Relaxed point defects in Ba2HfTiO6 (Fm-3m)

Each is one defect in a periodic cell, named by the atoms that it adds and removes. Nearby atoms may have rearranged, and its site needn't be the most stable one. Unless it was free, the lattice is the bulk crystal's, which may come from another functional.

One O vacancy (Ba12Hf6O35Ti6), loosely relaxed in r2SCAN:
59
Lattice="8.1642 4.0821 -4.0821 4.0821 -8.1642 -4.0821 -4.0821 -4.0821 -8.1642" pbc="T T T"
Ba 6.115 -6.112 -14.277
Hf 4.081 -8.178 -12.256
O 6.168 -8.167 -12.259
Hf 8.167 -4.099 -12.251
O 1.986 -8.154 -12.249
O 8.169 -6.166 -12.247
O 4.079 -6.078 -12.248
Ti 4.085 -4.071 -12.238
O 6.091 -4.092 -12.246
O 4.11 -2.08 -12.249
O -0.003 -8.158 -10.254
O 4.092 -4.079 -10.255
Ba 2.038 -10.204 -10.21
O 4.08 -8.155 -10.159
Ba 2.05 -6.13 -10.219
Ba 6.123 -6.131 -10.217
O -0.022 -4.098 -10.166
O 8.175 -4.081 -10.16
Ba 2.027 -2.049 -10.2
Ba 6.118 -2.043 -10.207
O 4.109 0 -10.171
Ti 4.088 -8.167 -8.179
O 2.086 -8.146 -8.155
O 4.081 -6.163 -8.167
O -0.03 -6.061 -8.158
O 8.154 -6.081 -8.17
Hf 4.106 -4.088 -8.162
O 6.177 -4.079 -8.17
Ti 8.124 -4.075 -8.172
Hf 12.162 -4.072 -8.174
O 2.026 -4.041 -8.196
O -0.022 -2.077 -8.156
O 8.177 -2.09 -8.167
O 4.095 -1.992 -8.17
Ti 4.085 -0.015 -8.176
O 6.09 -0.004 -8.157
Hf 8.166 0.002 -8.155
Ti 0.067 -4.121 -8.139
O 10.161 -4.115 -8.144
O 4.102 -8.16 -6.155
O -0.029 -4.095 -6.186
O 8.157 -4.077 -6.173
O 4.079 -0.001 -6.172
Ba 2.05 -6.125 -6.124
Ba 6.128 -6.14 -6.107
O 4.082 -4.083 -6.084
Ba 2.046 -2.033 -6.122
Ba 6.125 -2.033 -6.117
O 8.168 -0.002 -6.082
Ba 6.115 2.029 -6.137
O 4.101 -6.098 -4.089
O 2.086 -4.096 -4.102
Ti 4.087 -4.064 -4.082
O 4.079 -2.092 -4.094
O -0.003 -1.996 -4.09
O 1.987 -0.001 -4.094
Hf 4.079 0.009 -4.074
O 6.165 0.009 -4.082
Ba 2.036 -2.042 -2.048

One O vacancy (Ba12Hf6O35Ti6, charge +1, atomic moments summing to 0.5 μB), loosely relaxed in r2SCAN:
59
Lattice="8.1642 4.0821 -4.0821 4.0821 -8.1642 -4.0821 -4.0821 -4.0821 -8.1642" pbc="T T T"
Ba 6.111 -6.101 -14.282
Hf 4.079 -8.175 -12.257
O 6.168 -8.18 -12.267
O 8.161 -6.169 -12.251
O 1.99 -8.158 -12.248
O 4.082 -6.08 -12.248
Ti 4.092 -4.081 -12.243
O 6.076 -4.092 -12.245
O 4.121 -2.066 -12.248
O -0.003 -8.162 -10.254
Ba 2.039 -10.197 -10.2
O 4.082 -8.166 -10.162
Ba 2.056 -6.146 -10.223
Ba 6.128 -6.137 -10.216
O 4.085 -4.082 -10.25
O 8.161 -4.076 -10.158
Ba 2.047 -2.041 -10.21
Ba 6.111 -2.036 -10.216
O 4.121 0 -10.184
O -0.043 -4.082 -10.138
Hf -0.002 -8.165 -8.165
O 2.083 -8.15 -8.156
Ti 4.095 -8.167 -8.174
O 4.083 -6.166 -8.164
O 8.161 -6.073 -8.165
O -0.045 -6.049 -8.163
Ti 0.134 -4.089 -8.162
O 2.009 -4.08 -8.168
Hf 4.12 -4.085 -8.165
O 6.179 -4.08 -8.169
Ti 8.123 -4.079 -8.17
O 10.16 -4.086 -8.163
Hf 12.126 -4.081 -8.169
O -0.043 -2.112 -8.168
O 8.161 -2.091 -8.173
O 4.085 -1.999 -8.168
Ti 4.092 -0.008 -8.168
O 6.076 -0.004 -8.158
O -0.046 -4.087 -6.199
O 8.162 -4.084 -6.177
O 4.082 -0.002 -6.17
O 4.123 -8.164 -6.148
Ba 2.053 -6.13 -6.119
Ba 6.121 -6.128 -6.12
O 4.083 -4.085 -6.083
Ba 2.055 -2.026 -6.106
Ba 6.127 -2.033 -6.111
O 8.16 0.001 -6.08
Ba 6.112 2.033 -6.145
O 4.123 -6.103 -4.085
Hf -0.002 -4.084 -4.085
O 2.084 -4.092 -4.099
Ti 4.095 -4.075 -4.083
O 4.08 -2.088 -4.083
O -0.003 -1.995 -4.087
O 1.99 -0.002 -4.091
Hf 4.08 0.009 -4.075
O 6.168 0.015 -4.069
Ba 2.038 -2.051 -2.049
